Relaxed surfaces of Co5Fe4 (I4/mmm)

Miller indices refer to the conventional cell with roughly a = 2.8 Å, c = 25.4 Å. A slab's termination, or an adsorbate's site, needn't be the most stable one. Unless it was free, the lattice is the bulk crystal's, which may come from another functional.

A (109) slab (30 Co and 24 Fe atoms, net moment 124.9 μB), relaxed in r2SCAN+rVV10:
54
Lattice="2.8224 0 0 -1.4112 17.963 0 0 0 24.1531" pbc="T T F"
Fe 1.411 1.99 7.074
Co 1.411 5.972 7.138
Fe 0 7.975 7.078
Fe 0 11.975 7.065
Fe 0 15.971 7.078
Co 0 -0.001 7.163
Co 0 4 7.195
Co 1.411 9.975 7.156
Co 1.411 13.972 7.154
Fe 1.411 0.013 9.079
Co 0 1.99 9.063
Co 1.411 3.987 9.105
Fe 0 5.975 9.061
Co 1.411 7.98 9.083
Fe 0 9.978 9.061
Co 1.411 11.975 9.077
Fe 0 13.978 9.059
Co 1.411 15.968 9.079
Co 1.411 2.005 11.085
Fe 0 3.976 11.091
Co 1.411 5.988 11.087
Fe 0 7.979 11.076
Co 1.411 9.98 11.081
Fe 0 11.981 11.073
Co 1.411 13.971 11.07
Fe 0 15.985 11.085
Co 1.411 17.956 11.073
Co 1.411 0.01 13.08
Fe 0 1.981 13.068
Co 1.411 3.995 13.083
Fe 0 5.985 13.081
Co 1.411 7.986 13.072
Fe 0 9.987 13.077
Co 1.411 11.978 13.066
Fe 0 13.99 13.062
Co 1.411 15.961 13.068
Co 1.411 13.979 15.048
Co 1.411 1.998 15.074
Fe 0 3.988 15.094
Co 1.411 5.991 15.076
Fe 0 7.988 15.092
Co 1.411 9.986 15.07
Fe 0 11.991 15.092
Co 0 15.976 15.09
Fe 1.411 17.953 15.074
Co 1.411 0.004 16.99
Co 1.411 3.994 16.999
Co 1.411 7.991 16.997
Co 1.411 11.994 17.015
Co 0 13.966 16.958
Fe 0 1.994 17.075
Fe 0 5.991 17.088
Fe 0 9.991 17.075
Fe 1.411 15.975 17.079

A (110) slab (30 Co and 24 Fe atoms, net moment 124.6 μB), relaxed in r2SCAN+rVV10:
54
Lattice="3.9914 0 0 -1.9957 12.7028 0 0 0 24.1186" pbc="T T F"
Co 0 0 7.145
Fe 1.996 1.42 7.051
Co 0 2.832 7.146
Fe 1.996 4.253 7.053
Fe 0 8.45 7.053
Co 1.996 9.871 7.146
Fe 0 11.283 7.051
Co 0 5.662 7.163
Co 1.996 7.041 7.163
Fe 0 1.416 9.045
Fe 1.996 11.287 9.045
Co 1.996 0 9.063
Co 1.996 2.821 9.062
Fe 0 4.243 9.06
Co 1.996 5.625 9.064
Co 0 7.078 9.064
Fe 1.996 8.46 9.06
Co 0 9.882 9.062
Co 0 0 11.066
Fe 1.996 1.415 11.056
Co 0 2.816 11.067
Fe 1.996 4.25 11.066
Co 0 5.633 11.06
Co 1.996 7.069 11.06
Fe 0 8.453 11.066
Co 1.996 9.887 11.067
Fe 0 11.288 11.056
Co 1.996 0 13.053
Fe 0 1.415 13.062
Co 1.996 2.816 13.052
Fe 0 4.25 13.053
Co 1.996 5.633 13.058
Co 0 7.069 13.058
Fe 1.996 8.453 13.053
Co 0 9.887 13.052
Fe 1.996 11.288 13.062
Co 0 0 15.056
Fe 1.996 1.416 15.074
Co 0 2.821 15.056
Fe 1.996 4.243 15.059
Co 0 5.625 15.055
Co 1.996 7.078 15.055
Fe 0 8.46 15.059
Co 1.996 9.882 15.056
Fe 0 11.287 15.074
Co 1.996 0 16.973
Co 1.996 2.832 16.972
Co 1.996 5.662 16.956
Co 0 7.041 16.956
Co 0 9.871 16.972
Fe 0 1.42 17.067
Fe 0 4.253 17.065
Fe 1.996 8.45 17.065
Fe 1.996 11.283 17.067

A (1 0 11) slab (30 Co and 24 Fe atoms, net moment 124.5 μB), relaxed in r2SCAN+rVV10:
54
Lattice="2.8224 0 0 -1.4112 20.0581 0 0 0 24.6432" pbc="T T F"
Co 0 12.543 7.158
Fe 1.411 14.489 7.284
Co 0 16.471 7.539
Fe 1.411 18.472 7.659
Co 1.411 0.389 7.941
Fe 0 2.382 8.05
Co 1.411 4.354 8.332
Fe 0 6.345 8.429
Co 1.411 8.341 8.738
Co 0 10.326 8.83
Fe 1.411 12.29 9.009
Co 0 14.302 9.268
Fe 1.411 16.29 9.435
Co 0 18.275 9.657
Fe 0 0.208 9.843
Co 1.411 2.187 10.044
Fe 0 4.184 10.237
Co 1.411 6.152 10.408
Co 0 8.137 10.634
Fe 1.411 10.117 10.774
Co 0 12.12 11.03
Fe 1.411 14.098 11.23
Co 0 16.092 11.438
Fe 1.411 18.089 11.643
Co 1.411 0.006 11.849
Fe 0 2.006 12.031
Co 1.411 3.97 12.227
Co 0 5.967 12.417
Fe 1.411 7.93 12.612
Co 0 9.93 12.794
Fe 1.411 11.906 13
Co 0 13.902 13.206
Fe 1.411 15.897 13.413
Co 0 17.875 13.613
Fe 1.411 19.877 13.869
Co 1.411 1.8 14.01
Co 0 3.784 14.235
Fe 1.411 5.752 14.406
Co 0 7.749 14.599
Fe 1.411 9.728 14.8
Co 0 11.719 14.987
Fe 1.411 13.704 15.209
Co 0 15.692 15.375
Fe 1.411 17.704 15.634
Co 0 19.669 15.813
Co 0 1.596 15.905
Fe 1.411 3.591 16.214
Co 0 5.582 16.311
Fe 1.411 7.555 16.593
Co 0 9.547 16.702
Fe 1.411 11.522 16.984
Co 0 13.524 17.104
Fe 1.411 15.506 17.359
Co 0 17.451 17.485

A (107) slab (25 Co and 20 Fe atoms, net moment 104.1 μB), relaxed in r2SCAN+rVV10 with the first 17 atoms held:
45
Lattice="2.8224 0 0 -1.4112 16.0917 0 0 0 25.0088" pbc="T T F"
Co 1.411 1.737 10.522
Fe 1.411 15.828 10.754
Co 0 13.877 11.025
Co 1.411 11.874 11.255
Fe 0 9.924 11.526
Co 1.411 7.923 11.758
Fe 0 5.95 12.011
Co 1.411 3.964 12.254
Fe 0 1.977 12.497
Co 1.411 0.004 12.75
Fe 1.411 14.095 12.982
Co 0 12.145 13.253
Co 1.411 10.141 13.483
Fe 0 8.191 13.754
Co 1.411 6.19 13.986
Fe 0 4.217 14.239
Co 1.411 2.231 14.482
Fe 0 13.364 7.154
Co 1.411 11.428 7.397
Fe 0 9.418 7.549
Co 1.411 7.442 7.873
Fe 0 5.452 8.033
Co 1.411 3.483 8.367
Fe 0 1.482 8.53
Co 0 15.604 8.822
Co 1.411 13.64 9.033
Fe 0 11.645 9.303
Co 1.411 9.659 9.534
Fe 0 7.681 9.765
Co 1.411 5.699 10.028
Fe 0 3.715 10.257
Fe 0 0.242 14.74
Co 0 14.359 14.975
Fe 1.411 12.368 15.225
Co 0 10.404 15.506
Co 1.411 8.42 15.686
Fe 0 6.423 15.987
Co 1.411 4.456 16.183
Fe 0 2.47 16.463
Co 1.411 0.484 16.637
Fe 1.411 14.608 16.958
Co 0 12.619 17.125
Fe 1.411 10.666 17.473
Co 0 8.617 17.583
Co 1.411 6.708 17.825

A (107) slab (25 Co and 20 Fe atoms, net moment 104.2 μB), relaxed in r2SCAN+rVV10:
45
Lattice="2.8224 0 0 -1.4112 16.0917 0 0 0 25.0504" pbc="T T F"
Co 0 4.45 7.212
Fe 1.411 2.49 7.375
Co 0 0.513 7.657
Fe 0 14.616 7.819
Co 1.411 12.634 8.141
Fe 0 10.653 8.303
Co 1.411 8.678 8.637
Fe 0 6.683 8.748
Co 1.411 4.713 9.072
Co 0 2.715 9.334
Fe 1.411 0.753 9.559
Co 1.411 14.852 9.801
Fe 0 12.875 10.032
Co 1.411 10.891 10.301
Fe 0 8.905 10.526
Co 1.411 6.923 10.775
Fe 0 4.94 11.049
Co 1.411 2.984 11.307
Co 0 0.978 11.537
Fe 0 15.116 11.784
Co 1.411 13.116 12.028
Fe 0 11.143 12.286
Co 1.411 9.161 12.525
Fe 0 7.18 12.765
Co 1.411 5.206 13.022
Fe 0 3.206 13.267
Co 1.411 1.253 13.514
Co 1.411 15.338 13.744
Fe 0 13.382 14.002
Co 1.411 11.4 14.275
Fe 0 9.418 14.524
Co 1.411 7.431 14.749
Fe 0 5.448 15.018
Co 1.411 3.47 15.249
Fe 0 1.478 15.491
Co 0 15.608 15.717
Co 1.411 13.61 15.978
Fe 0 11.64 16.302
Co 1.411 9.645 16.413
Fe 0 7.669 16.747
Co 1.411 5.688 16.909
Fe 0 3.707 17.232
Co 1.411 1.717 17.394
Fe 1.411 15.833 17.675
Co 0 13.872 17.838

A (112) slab (30 Co and 24 Fe atoms, net moment 125.3 μB), relaxed in r2SCAN+rVV10:
54
Lattice="3.9914 0 0 0 12.8586 0 0 0 25.7456" pbc="T T F"
Co 0 6.656 7.237
Fe 1.996 8.127 7.324
Co 0 9.458 7.611
Fe 1.996 10.849 7.722
Co 0 12.23 8.031
Fe 1.996 0.794 8.148
Co 0 2.177 8.467
Fe 1.996 3.594 8.578
Co 0 4.952 8.858
Co 1.996 6.334 8.939
Fe 0 7.728 9.26
Co 1.996 9.147 9.493
Fe 0 10.543 9.698
Co 1.996 11.938 9.926
Fe 0 0.476 10.122
Co 1.996 1.863 10.352
Fe 0 3.26 10.575
Co 1.996 4.629 10.776
Co 0 6.043 11.016
Fe 1.996 7.398 11.204
Co 0 8.827 11.456
Fe 1.996 10.219 11.673
Co 0 11.621 11.897
Fe 1.996 0.169 12.106
Co 0 1.553 12.334
Fe 1.996 2.968 12.547
Co 0 4.325 12.77
Co 1.996 5.746 12.976
Fe 0 7.103 13.198
Co 1.996 8.518 13.411
Fe 0 9.902 13.64
Co 1.996 11.308 13.848
Fe 0 12.71 14.073
Co 1.996 1.244 14.289
Fe 0 2.673 14.542
Co 1.996 4.028 14.729
Co 0 5.442 14.97
Fe 1.996 6.81 15.171
Co 0 8.208 15.394
Fe 1.996 9.595 15.624
Co 0 10.991 15.82
Fe 1.996 12.386 16.048
Co 0 0.924 16.253
Fe 1.996 2.343 16.486
Co 0 3.736 16.806
Co 1.996 5.119 16.888
Fe 0 6.477 17.168
Co 1.996 7.894 17.278
Fe 0 9.277 17.598
Co 1.996 10.7 17.715
Fe 0 12.08 18.024
Co 1.996 0.613 18.134
Fe 0 1.944 18.422
Co 1.996 3.415 18.509

A (103) slab (20 Co and 16 Fe atoms, net moment 84.6 μB), relaxed in r2SCAN+rVV10 with the first 12 atoms held:
36
Lattice="2.8224 0 0 -1.4112 13.3897 0 0 0 23.9678" pbc="T T F"
Co 0 3.557 10.638
Co 1.411 8.036 10.643
Fe 0 12.505 10.645
Fe 1.411 1.809 11.543
Fe 0 6.227 11.528
Co 1.411 10.713 11.535
Co 0 -0.001 12.427
Co 1.411 4.478 12.432
Fe 0 8.92 12.425
Co 0 2.665 13.316
Co 1.411 7.144 13.321
Fe 0 11.613 13.323
Fe 0 10.714 7.147
Co 0 1.904 7.18
Co 1.411 6.252 7.197
Fe 1.411 0.072 7.909
Co 0 4.456 7.926
Co 1.411 8.959 7.983
Fe 0 7.133 8.831
Co 1.411 11.641 8.836
Fe 1.411 2.694 8.867
Co 1.411 5.34 9.747
Fe 0 9.811 9.728
Co 0 0.887 9.75
Fe 1.411 0.909 14.222
Fe 0 5.35 14.221
Co 1.411 9.828 14.212
Co 1.411 3.548 15.11
Fe 0 8.014 15.14
Co 1.411 12.481 15.125
Co 0 1.754 15.984
Co 1.411 6.197 15.972
Fe 0 10.67 16.04
Fe 1.411 0.028 16.815
Fe 0 4.418 16.801
Co 1.411 8.894 16.794

A (001) slab (5 Co and 4 Fe atoms, net moment 20.6 μB), relaxed in r2SCAN+rVV10:
9
Lattice="2.8224 0 0 0 2.8224 0 0 0 25.402" pbc="T T F"
Co 0 0 7.146
Fe 1.411 1.411 8.418
Co 0 0 9.905
Fe 1.411 1.411 11.277
Co 0 0 12.701
Fe 1.411 1.411 14.125
Co 0 0 15.497
Fe 1.411 1.411 16.984
Co 0 0 18.256

A (1 0 13) slab (35 Co and 28 Fe atoms, net moment 145.1 μB), relaxed in r2SCAN+rVV10:
63
Lattice="2.8224 0 0 -1.4112 22.314 0 0 0 26.6125" pbc="T T F"
Co 0 11.309 7.163
Fe 1.411 13.213 7.458
Co 0 15.17 7.879
Fe 1.411 17.144 8.162
Co 0 19.082 8.601
Co 0 8.993 8.719
Fe 1.411 21.054 8.859
Fe 1.411 10.873 8.992
Co 1.411 0.682 9.286
Co 0 12.87 9.42
Fe 0 2.659 9.527
Fe 1.411 14.828 9.755
Co 1.411 4.626 9.982
Co 0 16.785 10.139
Co 0 6.594 10.222
Fe 1.411 8.552 10.541
Fe 1.411 18.749 10.485
Co 0 20.705 10.832
Co 0 10.549 11
Fe 0 0.365 11.172
Fe 1.411 12.498 11.35
Co 1.411 2.315 11.486
Co 0 14.469 11.734
Co 0 4.276 11.855
Fe 1.411 6.244 12.142
Fe 1.411 16.437 12.109
Co 0 18.39 12.467
Co 0 8.217 12.555
Fe 1.411 20.368 12.8
Fe 1.411 10.169 12.923
Co 0 22.312 13.138
Co 0 12.142 13.306
Co 0 1.973 13.475
Fe 1.411 14.116 13.69
Fe 1.411 3.917 13.812
Co 0 5.895 14.145
Co 0 16.068 14.058
Fe 1.411 7.847 14.504
Fe 1.411 18.04 14.471
Co 0 20.009 14.757
Co 0 9.815 14.879
Co 1.411 21.97 15.126
Fe 1.411 11.786 15.263
Fe 1.411 1.605 15.441
Co 0 13.736 15.612
Co 0 3.579 15.78
Fe 1.411 5.535 16.128
Fe 1.411 15.733 16.072
Co 0 17.691 16.391
Co 0 7.5 16.473
Co 1.411 19.659 16.631
Fe 1.411 9.457 16.858
Fe 0 21.626 17.085
Co 0 11.414 17.193
Co 0 1.288 17.327
Fe 1.411 13.412 17.62
Fe 1.411 3.231 17.754
Co 0 15.292 17.894
Co 0 5.202 18.012
Fe 1.411 7.141 18.45
Co 0 9.114 18.733
Fe 1.411 11.072 19.155
Co 0 12.975 19.45

A (1 0 13) slab (35 Co and 28 Fe atoms, net moment 146.5 μB), relaxed in r2SCAN+rVV10:
63
Lattice="2.8224 0 0 -1.4112 22.314 0 0 0 25.2051" pbc="T T F"
Co 0 12.855 7.191
Fe 0 2.746 7.333
Fe 1.411 14.79 7.46
Co 1.411 4.609 7.688
Co 0 16.747 7.863
Co 0 6.579 8.002
Fe 1.411 18.728 8.143
Fe 1.411 8.551 8.305
Co 0 20.667 8.564
Co 0 10.529 8.692
Fe 0 0.331 8.812
Fe 1.411 12.479 9.018
Co 1.411 2.294 9.183
Co 0 14.456 9.426
Co 0 4.284 9.607
Fe 1.411 16.428 9.743
Fe 1.411 6.241 9.896
Co 0 18.385 10.112
Co 0 8.216 10.269
Fe 1.411 20.365 10.461
Fe 1.411 10.183 10.606
Co 1.411 0.006 10.783
Co 0 12.144 11.019
Co 0 1.968 11.177
Fe 1.411 14.107 11.369
Fe 1.411 3.912 11.531
Co 0 16.071 11.718
Co 0 5.898 11.885
Fe 1.411 18.051 12.085
Fe 1.411 7.862 12.233
Co 0 19.99 12.434
Co 0 9.822 12.603
Co 1.411 21.967 12.772
Fe 1.411 11.782 12.972
Fe 1.411 1.592 13.12
Co 0 13.746 13.32
Co 0 3.573 13.487
Fe 1.411 15.732 13.674
Fe 1.411 5.537 13.836
Co 0 17.676 14.028
Co 0 7.5 14.186
Co 1.411 19.638 14.422
Fe 1.411 9.461 14.599
Fe 0 21.593 14.744
Co 0 11.428 14.936
Co 0 1.259 15.093
Fe 1.411 13.403 15.309
Fe 1.411 3.216 15.462
Co 0 15.36 15.598
Co 0 5.188 15.779
Co 1.411 17.35 16.022
Fe 1.411 7.164 16.187
Fe 0 19.313 16.393
Co 0 9.115 16.513
Co 1.411 21.291 16.641
Fe 1.411 11.093 16.9
Fe 1.411 0.916 17.062
Co 0 13.065 17.203
Co 0 2.897 17.342
Co 1.411 15.035 17.517
Fe 1.411 4.853 17.745
Fe 0 16.897 17.872
Co 0 6.789 18.014

A (105) slab (25 Co and 20 Fe atoms, net moment 105 μB), relaxed in r2SCAN+rVV10 with the first 17 atoms held:
45
Lattice="2.8224 0 0 -1.4112 14.5309 0 0 0 26.187" pbc="T T F"
Fe 0 13.457 10.916
Co 1.411 5.212 11.179
Co 1.411 11.515 11.452
Fe 0 3.271 11.715
Fe 0 9.604 12.005
Co 1.411 1.385 12.282
Co 1.411 7.678 12.549
Co 1.411 13.971 12.816
Fe 0 5.753 13.094
Fe 0 12.086 13.383
Co 1.411 3.842 13.647
Co 1.411 10.144 13.919
Fe 0 1.9 14.182
Fe 0 8.234 14.472
Co 1.411 0.015 14.749
Co 1.411 6.308 15.016
Co 1.411 12.601 15.283
Fe 0 12.303 7.14
Co 1.411 4.141 7.461
Co 1.411 10.46 7.7
Co 0 2.269 7.981
Fe 0 8.508 8.155
Fe 1.411 0.295 8.376
Co 1.411 6.577 8.712
Co 1.411 12.909 8.97
Fe 0 4.669 9.24
Fe 0 10.971 9.548
Co 1.411 2.751 9.835
Co 1.411 9.041 10.079
Co 0 0.808 10.305
Fe 0 7.114 10.59
Fe 0 4.392 15.598
Fe 0 10.708 15.867
Co 1.411 2.471 16.117
Co 1.411 8.775 16.373
Fe 0 0.535 16.645
Fe 0 6.842 16.971
Co 0 13.134 17.216
Co 1.411 4.929 17.47
Co 1.411 11.229 17.738
Fe 0 2.994 18.037
Fe 0 9.308 18.292
Co 1.411 1.04 18.5
Co 1.411 7.405 18.75
Fe 1.411 13.693 19.031

A (104) slab (40 Co and 32 Fe atoms, net moment 168.2 μB), relaxed in r2SCAN+rVV10 with the first 28 atoms held:
72
Lattice="2.8224 0 0 0 27.801 0 0 0 24.3127" pbc="T T F"
Fe 0 14.051 10.225
Fe 1.411 24.785 10.362
Fe 0 7.717 10.499
Co 1.411 18.473 10.646
Co 0 1.432 10.795
Co 1.411 12.181 10.939
Co 0 22.931 11.083
Co 1.411 5.889 11.231
Fe 0 16.646 11.378
Fe 1.411 27.379 11.515
Fe 0 10.311 11.652
Fe 1.411 21.045 11.789
Co 0 4 11.936
Co 1.411 14.759 12.084
Co 0 25.509 12.228
Co 1.411 8.457 12.372
Co 0 19.217 12.521
Fe 1.411 2.172 12.668
Fe 0 12.905 12.805
Fe 1.411 23.639 12.942
Fe 0 6.571 13.078
Co 1.411 17.327 13.225
Co 0 0.286 13.374
Co 1.411 11.035 13.518
Co 0 21.785 13.662
Co 1.411 4.743 13.811
Fe 0 15.499 13.958
Fe 1.411 26.233 14.094
Co 0 -0.002 7.187
Co 1.411 10.754 7.325
Co 0 21.524 7.478
Fe 1.411 4.476 7.586
Fe 0 15.172 7.715
Fe 1.411 25.968 7.811
Fe 0 8.9 7.952
Co 1.411 19.716 8.171
Co 0 2.633 8.252
Co 1.411 13.369 8.404
Co 0 24.092 8.538
Co 1.411 7.032 8.673
Fe 0 17.79 8.751
Fe 1.411 0.743 8.897
Fe 0 11.478 9.042
Fe 1.411 22.232 9.195
Co 0 5.181 9.351
Co 1.411 15.933 9.488
Co 0 26.66 9.674
Co 1.411 9.6 9.811
Co 0 20.362 9.967
Fe 1.411 3.303 10.074
Fe 0 9.173 14.239
Fe 1.411 19.907 14.363
Co 0 2.856 14.489
Co 1.411 13.615 14.646
Co 0 24.339 14.819
Co 1.411 7.285 14.969
Co 0 18.028 15.105
Fe 1.411 0.99 15.256
Fe 0 11.74 15.415
Fe 1.411 22.477 15.586
Fe 0 5.427 15.706
Co 1.411 16.176 15.782
Co 0 26.905 15.921
Co 1.411 9.85 16.059
Co 0 20.562 16.157
Co 1.411 3.498 16.287
Fe 0 14.314 16.506
Fe 1.411 25.098 16.596
Fe 0 8.044 16.743
Fe 1.411 18.738 16.866
Co 0 1.687 16.976
Co 1.411 12.461 17.133

A (105) slab (25 Co and 20 Fe atoms, net moment 104.6 μB), relaxed in r2SCAN+rVV10:
45
Lattice="2.8224 0 0 -1.4112 14.5309 0 0 0 27.2758" pbc="T T F"
Fe 1.411 0.295 7.188
Co 1.411 12.963 7.716
Fe 0 10.987 8.149
Co 1.411 2.805 8.562
Co 1.411 9.075 8.75
Co 0 0.896 8.992
Fe 0 7.133 9.227
Fe 0 13.461 9.564
Co 1.411 5.198 9.792
Co 1.411 11.524 10.071
Fe 0 3.294 10.359
Fe 0 9.596 10.589
Co 1.411 1.384 10.953
Co 1.411 7.667 11.147
Co 1.411 13.987 11.458
Fe 0 5.743 11.677
Fe 0 12.076 11.998
Co 1.411 3.847 12.302
Co 1.411 10.135 12.52
Fe 0 1.916 12.835
Fe 0 8.219 13.071
Co 1.411 0.016 13.388
Co 1.411 6.308 13.638
Co 1.411 12.6 13.888
Fe 0 4.397 14.204
Fe 0 10.699 14.441
Co 1.411 2.48 14.756
Co 1.411 8.769 14.974
Fe 0 0.54 15.278
Fe 0 6.873 15.598
Co 0 13.16 15.818
Co 1.411 4.949 16.129
Co 1.411 11.232 16.323
Fe 0 3.02 16.687
Fe 0 9.322 16.917
Co 1.411 1.092 17.205
Co 1.411 7.418 17.484
Fe 1.411 13.685 17.712
Fe 0 5.483 18.048
Co 0 11.72 18.284
Co 1.411 3.541 18.526
Co 1.411 9.811 18.714
Fe 0 1.628 19.126
Co 0 14.184 19.559
Fe 1.411 12.321 20.088

A (103) slab (20 Co and 16 Fe atoms, net moment 84.6 μB), relaxed in r2SCAN+rVV10:
36
Lattice="2.8224 0 0 -1.4112 13.3897 0 0 0 23.9671" pbc="T T F"
Fe 1.411 0.887 7.152
Co 0 5.404 7.195
Co 1.411 9.838 7.176
Fe 1.411 3.617 7.927
Fe 0 8.049 7.955
Co 1.411 12.53 7.994
Co 0 1.807 8.84
Fe 0 10.712 8.828
Co 1.411 6.269 8.862
Co 0 4.446 9.748
Fe 0 13.382 9.737
Co 1.411 8.918 9.766
Fe 1.411 2.697 10.645
Fe 0 7.13 10.659
Co 1.411 11.598 10.655
Co 0 0.89 11.525
Co 1.411 5.368 11.541
Fe 0 9.817 11.539
Co 0 3.56 12.427
Co 1.411 8.037 12.442
Fe 0 12.5 12.428
Fe 1.411 1.798 13.308
Fe 0 6.231 13.322
Co 1.411 10.719 13.312
Co 0 0.01 14.202
Co 1.411 4.482 14.219
Fe 0 8.936 14.23
Co 0 2.659 15.105
Co 1.411 7.12 15.127
Fe 0 11.605 15.139
Fe 1.411 0.879 16.012
Fe 0 5.311 16.04
Co 1.411 9.788 15.973
Co 1.411 3.523 16.772
Fe 0 8.041 16.815
Co 1.411 12.48 16.791

A (1 0 15) slab (40 Co and 32 Fe atoms, net moment 165.7 μB), relaxed in r2SCAN+rVV10:
72
Lattice="2.8224 0 0 -1.4112 24.6868 0 0 0 28.1535" pbc="T T F"
Co 0 10.222 7.191
Fe 1.411 12.109 7.611
Co 0 14.025 8.158
Co 0 7.842 8.559
Fe 1.411 15.974 8.568
Fe 1.411 9.675 8.991
Co 0 17.876 9.13
Co 0 11.636 9.545
Fe 1.411 19.825 9.505
Co 0 5.364 9.986
Fe 1.411 13.564 10.009
Co 0 21.736 10.048
Fe 1.411 7.242 10.367
Fe 1.411 23.693 10.406
Co 0 15.489 10.519
Co 1.411 0.944 10.979
Co 0 9.218 10.962
Fe 1.411 17.426 10.989
Co 0 2.901 11.333
Fe 1.411 11.136 11.446
Co 0 19.354 11.455
Fe 1.411 4.834 11.781
Fe 1.411 21.303 11.912
Co 0 13.076 11.962
Co 0 23.23 12.34
Co 0 6.792 12.361
Fe 1.411 15.014 12.463
Co 0 0.478 12.826
Fe 1.411 8.71 12.848
Co 0 16.938 12.945
Fe 1.411 2.424 13.23
Co 0 10.654 13.374
Fe 1.411 18.892 13.397
Co 0 4.366 13.769
Fe 1.411 12.596 13.893
Co 0 20.81 13.851
Fe 1.411 6.289 14.26
Co 1.411 22.761 14.302
Co 0 14.519 14.384
Co 0 8.231 14.78
Fe 0 24.68 14.756
Fe 1.411 16.461 14.923
Co 0 1.947 15.209
Fe 1.411 10.175 15.305
Co 0 18.407 15.328
Fe 1.411 3.871 15.69
Co 0 12.093 15.792
Co 1.411 20.342 15.813
Co 0 5.809 16.192
Fe 0 22.269 16.242
Fe 1.411 14.051 16.372
Fe 1.411 7.749 16.707
Co 1.411 24.217 16.699
Co 0 15.984 16.82
Fe 1.411 1.459 17.165
Co 0 9.667 17.192
Co 1.411 17.941 17.175
Co 0 3.396 17.634
Fe 0 19.879 17.748
Fe 1.411 11.643 17.786
Fe 1.411 5.321 18.144
Co 1.411 21.836 18.105
Co 0 13.521 18.167
Co 0 7.249 18.608
Fe 0 23.747 18.649
Co 0 1.009 19.024
Fe 1.411 9.21 19.163
Fe 1.411 2.911 19.585
Co 0 11.043 19.595
Co 0 4.86 19.995
Fe 1.411 6.776 20.543
Co 0 8.663 20.962

A (104) slab (40 Co and 32 Fe atoms, net moment 169 μB), relaxed in r2SCAN+rVV10:
72
Lattice="2.8224 0 0 0 27.801 0 0 0 24.3197" pbc="T T F"
Fe 0 10.335 7.171
Fe 1.411 21.009 7.277
Co 0 4.045 7.499
Co 1.411 14.868 7.624
Co 0 25.515 7.722
Co 1.411 8.539 7.891
Co 0 19.211 7.973
Fe 1.411 2.2 8.113
Fe 0 12.985 8.193
Fe 1.411 23.673 8.303
Fe 0 6.603 8.471
Co 1.411 17.301 8.579
Co 0 0.298 8.8
Co 1.411 11.091 8.945
Co 0 21.784 9.045
Co 1.411 4.758 9.237
Fe 0 15.497 9.385
Fe 1.411 26.236 9.452
Fe 0 9.187 9.68
Fe 1.411 19.879 9.776
Co 0 2.867 9.97
Co 1.411 13.619 10.101
Co 0 24.344 10.203
Co 1.411 7.311 10.378
Co 0 18.037 10.484
Fe 1.411 1 10.616
Fe 0 11.771 10.822
Fe 1.411 22.487 10.915
Fe 0 5.444 11.114
Co 1.411 16.181 11.241
Co 0 26.922 11.359
Co 1.411 9.906 11.543
Co 0 20.628 11.633
Co 1.411 3.601 11.818
Fe 0 14.354 11.971
Fe 1.411 25.076 12.066
Fe 0 8.03 12.254
Fe 1.411 18.752 12.349
Co 0 1.704 12.502
Co 1.411 12.478 12.686
Co 0 23.199 12.777
Co 1.411 6.183 12.961
Co 0 16.925 13.079
Fe 1.411 27.662 13.205
Fe 0 10.619 13.404
Fe 1.411 21.335 13.498
Fe 0 4.304 13.704
Co 1.411 15.069 13.836
Co 0 25.794 13.942
Co 1.411 8.761 14.116
Co 0 19.487 14.218
Co 1.411 2.438 14.349
Fe 0 13.227 14.543
Fe 1.411 23.918 14.64
Fe 0 6.87 14.868
Fe 1.411 17.609 14.935
Co 0 0.547 15.083
Co 1.411 11.321 15.275
Co 0 22.015 15.375
Co 1.411 5.006 15.52
Co 0 15.805 15.741
Fe 1.411 26.503 15.849
Fe 0 9.433 16.017
Fe 1.411 20.12 16.127
Fe 0 3.105 16.207
Co 1.411 13.895 16.347
Co 0 24.567 16.429
Co 1.411 7.591 16.598
Co 0 18.237 16.695
Co 1.411 1.259 16.82
Fe 0 12.097 17.043
Fe 1.411 22.77 17.149

A (100) slab (40 Co and 32 Fe atoms, net moment 169.2 μB), relaxed in r2SCAN+rVV10:
72
Lattice="2.8224 0 0 0 25.4056 0 0 0 24.0183" pbc="T T F"
Fe 0 8.422 7.144
Fe 0 11.348 7.106
Fe 0 14.057 7.106
Fe 0 16.984 7.144
Co 0 0 7.159
Co 0 2.858 7.168
Co 0 5.589 7.161
Co 0 19.816 7.161
Co 0 22.548 7.168
Fe 1.411 1.413 8.425
Co 1.411 7.041 8.444
Co 1.411 9.878 8.446
Co 1.411 15.528 8.446
Co 1.411 18.364 8.444
Fe 1.411 23.993 8.425
Fe 1.411 4.224 8.468
Co 1.411 12.703 8.481
Fe 1.411 21.181 8.468
Co 0 0 9.918
Co 0 2.814 9.929
Co 0 5.635 9.923
Fe 0 8.455 9.904
Fe 0 11.284 9.903
Fe 0 14.122 9.903
Fe 0 16.951 9.904
Co 0 19.77 9.923
Co 0 22.591 9.929
Fe 1.411 1.411 11.287
Fe 1.411 4.248 11.294
Co 1.411 7.069 11.287
Co 1.411 9.881 11.291
Co 1.411 12.703 11.294
Co 1.411 15.524 11.291
Co 1.411 18.337 11.287
Fe 1.411 21.158 11.294
Fe 1.411 23.994 11.287
Co 0 0 12.724
Co 0 2.822 12.728
Co 0 5.634 12.731
Fe 0 8.455 12.724
Fe 0 11.291 12.731
Fe 0 14.114 12.731
Fe 0 16.951 12.724
Co 0 19.772 12.731
Co 0 22.584 12.728
Fe 1.411 1.419 14.115
Fe 1.411 4.248 14.114
Co 1.411 7.067 14.096
Co 1.411 9.889 14.089
Co 1.411 12.703 14.1
Co 1.411 15.517 14.089
Co 1.411 18.338 14.096
Fe 1.411 21.158 14.114
Fe 1.411 23.987 14.115
Co 0 0 15.537
Co 0 2.825 15.572
Co 0 5.662 15.574
Fe 0 8.478 15.55
Fe 0 11.29 15.593
Fe 0 14.116 15.593
Fe 0 16.927 15.55
Co 0 19.744 15.574
Co 0 22.581 15.572
Fe 1.411 1.355 16.912
Fe 1.411 4.281 16.874
Co 1.411 7.113 16.857
Co 1.411 9.845 16.851
Co 1.411 12.703 16.859
Co 1.411 15.56 16.851
Co 1.411 18.292 16.857
Fe 1.411 21.124 16.874
Fe 1.411 24.051 16.912
